Relaxed structures: P42/mnm IrO2(100) on R-3c Ni3C(01-12)

5 cells of IrO2(100) on 3 of Ni3C(01-12), with [010] along [2-1-10]; the film is strained by +1.7% and −5.0% in the plane and +1.7% along its normal. The learned potential PET-MAD placed the film on the substrate, for up to three pairs of terminations. DFT then relaxed up to 6 Å on each side of the interface, with the rest of the substrate held and the rest of the film rigid, and the same atoms of each slab alone.

The interface (24 C, 30 Ir, 72 Ni and 60 O atoms), relaxed in r2SCAN+rVV10:
186
Lattice="4.548 0 0 0 15.0117 0 0 0 40.32" pbc="T T F"
Ni 3.829 0.146 7.059
Ni 2.995 2.644 7.06
Ni 3.829 5.149 7.059
Ni 2.995 7.648 7.06
Ni 3.829 10.153 7.059
Ni 2.995 12.652 7.06
C 0.037 1.788 7.361
C 2.241 4.29 7.364
C 0.037 6.792 7.361
C 2.241 9.294 7.364
C 0.037 11.796 7.361
C 2.241 14.297 7.364
Ni 1.524 0.881 7.934
Ni 0.752 3.384 7.934
Ni 1.524 5.885 7.934
Ni 0.752 8.388 7.934
Ni 1.524 10.889 7.934
Ni 0.752 13.392 7.934
Ni 3.792 1.56 9.109
Ni 3.033 4.061 9.109
Ni 3.792 6.564 9.109
Ni 3.033 9.065 9.109
Ni 3.792 11.568 9.109
Ni 3.033 14.069 9.109
Ni 1.54 2.212 10.176
Ni 0.736 4.713 10.175
Ni 1.54 7.215 10.176
Ni 0.736 9.717 10.175
Ni 1.54 12.219 10.176
Ni 0.736 14.721 10.175
C 0.008 1.322 10.768
C 2.268 3.824 10.768
C 0.008 6.326 10.768
C 2.268 8.828 10.768
C 0.008 11.33 10.768
C 2.268 13.831 10.768
Ni 3.021 0.426 11.353
Ni 3.803 2.928 11.354
Ni 3.021 5.43 11.353
Ni 3.803 7.932 11.354
Ni 3.021 10.434 11.353
Ni 3.803 12.936 11.354
Ni 0.793 1.088 12.433
Ni 1.481 3.59 12.433
Ni 0.793 6.092 12.433
Ni 1.481 8.594 12.433
Ni 0.793 11.096 12.433
Ni 1.481 13.598 12.433
Ni 3.014 1.761 13.525
Ni 3.808 4.263 13.525
Ni 3.014 6.765 13.525
Ni 3.808 9.267 13.525
Ni 3.014 11.769 13.525
Ni 3.808 14.271 13.525
C 0 0.863 14.107
C 2.283 3.366 14.109
C 4.54 5.874 14.108
C 2.281 8.376 14.12
C 4.543 10.872 14.118
C 2.283 13.375 14.113
Ni 1.542 4.992 14.638
Ni 0.712 7.508 14.642
Ni 0.737 2.476 14.652
Ni 1.542 9.991 14.678
Ni 0.737 12.487 14.665
Ni 1.551 14.987 14.669
Ni 3.809 0.645 15.787
Ni 3.076 3.18 15.786
Ni 3.717 5.686 15.781
Ni 3.055 8.197 15.826
Ni 3.78 10.677 15.821
Ni 3.068 13.156 15.796
Ni 0.809 3.852 16.742
Ni 1.455 6.386 16.735
Ni 1.562 1.325 16.803
Ni 0.738 8.863 16.837
Ni 1.529 11.354 16.828
Ni 0.731 13.837 16.814
C 0.002 5.412 17.4
C 0.085 0.399 17.536
C 2.256 2.894 17.454
C 2.201 7.946 17.464
C 0.043 10.487 17.506
C 2.224 12.957 17.453
Ni 3.876 2.031 17.925
Ni 3.016 14.581 17.945
Ni 3.139 9.448 18.125
Ni 3.203 4.36 18.184
Ni 3.576 6.861 18.182
Ni 3.707 12.007 18.183
Ni 0.916 5.277 18.937
Ni 1.235 7.619 19.04
Ni 1.283 12.786 19.049
Ni 1.026 0.398 19.102
Ni 1.26 2.939 19.053
Ni 0.968 10.202 19.052
O 2.757 0.593 19.959
O 2.72 3.717 20.014
O 2.752 6.796 19.987
O 2.699 9.75 19.987
O 2.922 12.671 19.973
Ir 3.861 2.169 20.651
Ir 3.941 14.195 20.715
Ir 3.832 5.231 20.752
Ir 3.876 8.242 20.75
Ir 3.922 11.175 20.766
O 0.257 3.693 21.546
O 0.39 12.692 21.549
O 0.311 0.707 21.558
O 0.278 6.72 21.596
O 0.305 9.694 21.65
O 2.549 2.206 22.222
O 2.582 14.196 22.245
O 2.494 5.204 22.257
O 2.56 8.205 22.293
O 2.579 11.2 22.287
Ir 1.581 0.698 23.028
Ir 1.541 3.692 23.032
Ir 1.552 6.703 23.07
Ir 1.583 9.706 23.086
Ir 1.596 12.706 23.059
O 0.615 2.185 23.9
O 0.595 5.194 23.91
O 0.63 8.207 23.944
O 0.634 11.215 23.937
O 0.63 14.209 23.908
O 2.897 0.695 24.472
O 2.878 3.696 24.474
O 2.887 6.698 24.494
O 2.906 9.707 24.504
O 2.902 12.711 24.5
Ir 3.83 2.196 25.337
Ir 3.824 5.196 25.345
Ir 3.839 14.211 25.342
Ir 3.831 8.202 25.354
Ir 3.838 11.209 25.354
O 0.207 0.697 26.225
O 0.207 3.699 26.225
O 0.207 6.702 26.225
O 0.207 9.704 26.225
O 0.207 12.706 26.225
O 2.481 2.198 26.756
O 2.481 5.201 26.756
O 2.481 8.203 26.756
O 2.481 11.205 26.756
O 2.481 14.208 26.756
Ir 1.562 0.701 27.628
Ir 1.562 3.704 27.628
Ir 1.562 6.706 27.628
Ir 1.562 9.708 27.628
Ir 1.562 12.711 27.628
O 0.65 2.201 28.52
O 0.65 5.204 28.52
O 0.65 8.206 28.52
O 0.65 11.209 28.52
O 0.65 14.211 28.52
O 2.922 0.701 29.026
O 2.922 3.703 29.026
O 2.922 6.705 29.026
O 2.922 9.708 29.026
O 2.922 12.71 29.026
Ir 3.838 2.203 29.921
Ir 3.838 5.205 29.921
Ir 3.838 8.207 29.921
Ir 3.838 11.21 29.921
Ir 3.838 14.212 29.921
O 0.207 0.702 30.815
O 0.207 3.705 30.815
O 0.207 6.707 30.815
O 0.207 9.709 30.815
O 0.207 12.712 30.815
O 2.482 2.202 31.317
O 2.482 5.204 31.317
O 2.482 8.206 31.317
O 2.482 11.209 31.317
O 2.482 14.211 31.317
Ir 1.536 0.701 32.209
Ir 1.536 3.704 32.209
Ir 1.536 6.706 32.209
Ir 1.536 9.709 32.209
Ir 1.536 12.711 32.209
O 1.043 2.203 33.295
O 1.043 5.205 33.295
O 1.043 8.207 33.295
O 1.043 11.209 33.295
O 1.043 14.212 33.295

The strained slab of P42/mnm IrO2(100) alone (30 Ir and 60 O atoms), relaxed in r2SCAN+rVV10:
90
Lattice="4.548 0 0 0 15.0117 0 0 0 26.88" pbc="T T F"
O 3.161 0.688 6.762
O 3.161 3.691 6.763
O 3.162 6.693 6.762
O 3.161 9.695 6.763
O 3.162 12.698 6.762
Ir 3.883 2.19 7.705
Ir 3.884 5.192 7.705
Ir 3.883 8.194 7.705
Ir 3.883 11.197 7.705
Ir 3.883 14.199 7.705
O 0.392 0.689 8.496
O 0.392 3.69 8.496
O 0.392 6.693 8.496
O 0.392 9.695 8.496
O 0.392 12.698 8.496
O 2.699 2.19 9.252
O 2.699 5.192 9.252
O 2.699 8.195 9.252
O 2.699 11.197 9.252
O 2.699 14.199 9.252
Ir 1.64 0.689 9.991
Ir 1.639 3.692 9.991
Ir 1.639 6.694 9.991
Ir 1.64 9.696 9.991
Ir 1.639 12.698 9.991
O 0.681 2.19 10.854
O 0.681 5.193 10.854
O 0.681 8.195 10.854
O 0.681 11.197 10.854
O 0.681 14.2 10.854
O 2.969 0.689 11.451
O 2.969 3.691 11.451
O 2.969 6.693 11.451
O 2.969 9.695 11.451
O 2.969 12.698 11.451
Ir 3.912 2.189 12.301
Ir 3.912 5.192 12.301
Ir 3.912 8.194 12.301
Ir 3.912 11.197 12.301
Ir 3.912 14.199 12.301
O 0.29 0.689 13.177
O 0.29 3.691 13.177
O 0.29 6.693 13.177
O 0.29 9.696 13.177
O 0.29 12.698 13.177
O 2.564 2.19 13.708
O 2.564 5.192 13.708
O 2.564 8.194 13.708
O 2.564 11.197 13.708
O 2.564 14.199 13.708
Ir 1.645 0.693 14.58
Ir 1.645 3.695 14.58
Ir 1.645 6.697 14.58
Ir 1.645 9.7 14.58
Ir 1.645 12.702 14.58
O 0.733 2.193 15.472
O 0.733 5.195 15.472
O 0.733 8.198 15.472
O 0.733 11.2 15.472
O 0.733 14.202 15.472
O 3.005 0.692 15.978
O 3.005 3.695 15.978
O 3.005 6.697 15.978
O 3.005 9.699 15.978
O 3.005 12.702 15.978
Ir 3.921 2.194 16.873
Ir 3.921 5.197 16.873
Ir 3.921 8.199 16.873
Ir 3.921 11.201 16.873
Ir 3.921 14.204 16.873
O 0.29 0.694 17.767
O 0.29 3.696 17.767
O 0.29 6.698 17.767
O 0.29 9.701 17.767
O 0.29 12.703 17.767
O 2.565 2.193 18.269
O 2.565 5.195 18.269
O 2.565 8.198 18.269
O 2.565 11.2 18.269
O 2.565 14.202 18.269
Ir 1.619 0.693 19.162
Ir 1.619 3.695 19.162
Ir 1.619 6.698 19.162
Ir 1.619 9.7 19.162
Ir 1.619 12.702 19.162
O 1.125 2.194 20.247
O 1.125 5.196 20.247
O 1.125 8.199 20.247
O 1.125 11.201 20.247
O 1.125 14.203 20.247

The interface (24 C, 30 Ir, 72 Ni and 60 O atoms), relaxed in r2SCAN+rVV10:
186
Lattice="4.548 0 0 0 15.0117 0 0 0 40.32" pbc="T T F"
Ni 3.619 1.508 6.894
Ni 3.202 4.01 6.892
Ni 3.619 6.512 6.894
Ni 3.202 9.014 6.892
Ni 3.619 11.516 6.894
Ni 3.202 14.018 6.892
Ni 1.522 2.223 7.879
Ni 0.754 4.725 7.876
Ni 1.522 7.227 7.879
Ni 0.754 9.729 7.876
Ni 1.522 12.231 7.879
Ni 0.754 14.733 7.876
C 4.531 1.326 8.404
C 2.292 3.828 8.404
C 4.531 6.33 8.404
C 2.292 8.832 8.404
C 4.531 11.334 8.404
C 2.292 13.836 8.404
Ni 3.01 0.421 9.079
Ni 3.812 2.924 9.079
Ni 3.01 5.425 9.079
Ni 3.812 7.927 9.079
Ni 3.01 10.429 9.079
Ni 3.812 12.931 9.079
Ni 0.774 1.103 10.117
Ni 1.499 3.605 10.117
Ni 0.774 6.107 10.117
Ni 1.499 8.609 10.117
Ni 0.774 11.111 10.117
Ni 1.499 13.613 10.117
Ni 3.006 1.758 11.225
Ni 3.816 4.26 11.225
Ni 3.006 6.762 11.225
Ni 3.816 9.264 11.225
Ni 3.006 11.766 11.225
Ni 3.816 14.268 11.225
C 0 0.87 11.785
C 2.274 3.372 11.785
C 0 5.874 11.785
C 2.274 8.376 11.785
C 0 10.878 11.785
C 2.274 13.38 11.785
Ni 0.741 2.482 12.369
Ni 1.534 4.984 12.369
Ni 0.741 7.486 12.369
Ni 1.534 9.987 12.369
Ni 0.741 12.489 12.369
Ni 1.534 14.991 12.369
Ni 3.755 0.653 13.461
Ni 3.067 3.155 13.461
Ni 3.755 5.657 13.461
Ni 3.067 8.159 13.461
Ni 3.755 10.66 13.461
Ni 3.067 13.162 13.461
Ni 1.47 1.325 14.548
Ni 0.719 3.844 14.521
Ni 0.758 8.829 14.494
Ni 1.533 11.355 14.494
Ni 0.711 13.89 14.546
Ni 1.523 6.316 14.555
C 2.239 2.927 15.104
C 2.268 7.922 15.13
C 0.02 10.444 15.091
C 2.252 12.985 15.089
C 4.513 0.455 15.225
C 4.542 5.428 15.164
Ni 3.002 4.517 15.731
Ni 3.822 7.042 15.717
Ni 3.068 9.515 15.688
Ni 3.761 12.035 15.682
Ni 2.975 14.568 15.771
Ni 3.667 1.992 15.861
Ni 1.328 2.76 16.718
Ni 0.889 10.2 16.695
Ni 1.387 12.78 16.7
Ni 1.527 7.788 16.785
Ni 0.712 0.193 16.946
Ni 0.74 5.224 16.852
Ni 3.038 5.934 17.848
Ni 3.088 10.805 17.833
Ni 3.752 8.357 17.928
Ni 3.803 13.391 17.864
Ni 3.84 3.473 18.03
C 2.245 2.589 18.235
C 2.293 12.391 18.197
Ni 3.124 0.923 18.262
C 0.096 9.899 18.323
C 4.497 5.129 18.797
Ni 0.785 6.749 18.781
Ni 0.722 11.536 18.797
C 0.102 14.839 18.859
Ni 0.833 1.684 18.974
C 2.516 7.349 19.035
Ni 1.559 4.132 19.053
Ni 1.58 9.133 19.082
Ni 1.589 13.778 19.161
O 2.895 1.081 20.239
O 2.925 7.099 20.297
O 2.952 10.002 20.306
O 2.862 4.035 20.394
O 2.902 13.134 20.387
Ir 4.119 14.603 20.843
Ir 4.054 2.554 20.933
Ir 4.101 5.523 20.852
Ir 4.037 11.579 20.911
Ir 4.145 8.58 20.956
O 0.557 1.08 21.734
O 0.532 4.041 21.731
O 0.576 7.041 21.724
O 0.541 10.112 21.73
O 0.499 13.072 21.735
O 2.788 2.553 22.495
O 2.869 5.569 22.488
O 2.816 8.569 22.474
O 2.759 11.582 22.492
O 2.827 14.586 22.479
Ir 1.783 1.063 23.236
Ir 1.796 4.073 23.222
Ir 1.808 7.059 23.224
Ir 1.781 10.075 23.231
Ir 1.773 13.085 23.22
O 0.817 2.576 24.076
O 0.846 5.569 24.087
O 0.826 8.56 24.074
O 0.812 11.575 24.075
O 0.828 14.58 24.091
O 3.093 1.067 24.682
O 3.104 4.069 24.673
O 3.109 7.073 24.676
O 3.096 10.07 24.675
O 3.093 13.079 24.671
Ir 4.047 2.569 25.519
Ir 4.052 5.571 25.517
Ir 4.049 8.571 25.518
Ir 4.042 11.575 25.517
Ir 4.044 14.577 25.519
O 0.423 1.067 26.397
O 0.423 4.07 26.397
O 0.423 7.072 26.397
O 0.423 10.075 26.397
O 0.423 13.077 26.397
O 2.697 2.569 26.927
O 2.697 5.571 26.927
O 2.697 8.573 26.927
O 2.697 11.576 26.927
O 2.697 14.578 26.927
Ir 1.777 1.072 27.8
Ir 1.777 4.074 27.8
Ir 1.777 7.076 27.8
Ir 1.777 10.079 27.8
Ir 1.777 13.081 27.8
O 0.866 2.572 28.692
O 0.866 5.574 28.692
O 0.866 8.577 28.692
O 0.866 11.579 28.692
O 0.866 14.581 28.692
O 3.137 1.071 29.198
O 3.137 4.074 29.198
O 3.137 7.076 29.198
O 3.137 10.078 29.198
O 3.137 13.081 29.198
Ir 4.054 2.573 30.093
Ir 4.054 5.576 30.093
Ir 4.054 8.578 30.093
Ir 4.054 11.58 30.093
Ir 4.054 14.583 30.093
O 0.423 1.073 30.987
O 0.423 4.075 30.987
O 0.423 7.077 30.987
O 0.423 10.08 30.987
O 0.423 13.082 30.987
O 2.698 2.572 31.488
O 2.698 5.574 31.488
O 2.698 8.577 31.488
O 2.698 11.579 31.488
O 2.698 14.581 31.488
Ir 1.752 1.072 32.381
Ir 1.752 4.074 32.381
Ir 1.752 7.077 32.381
Ir 1.752 10.079 32.381
Ir 1.752 13.081 32.381
O 1.258 2.573 33.466
O 1.258 5.575 33.466
O 1.258 8.578 33.466
O 1.258 11.58 33.466
O 1.258 14.582 33.466
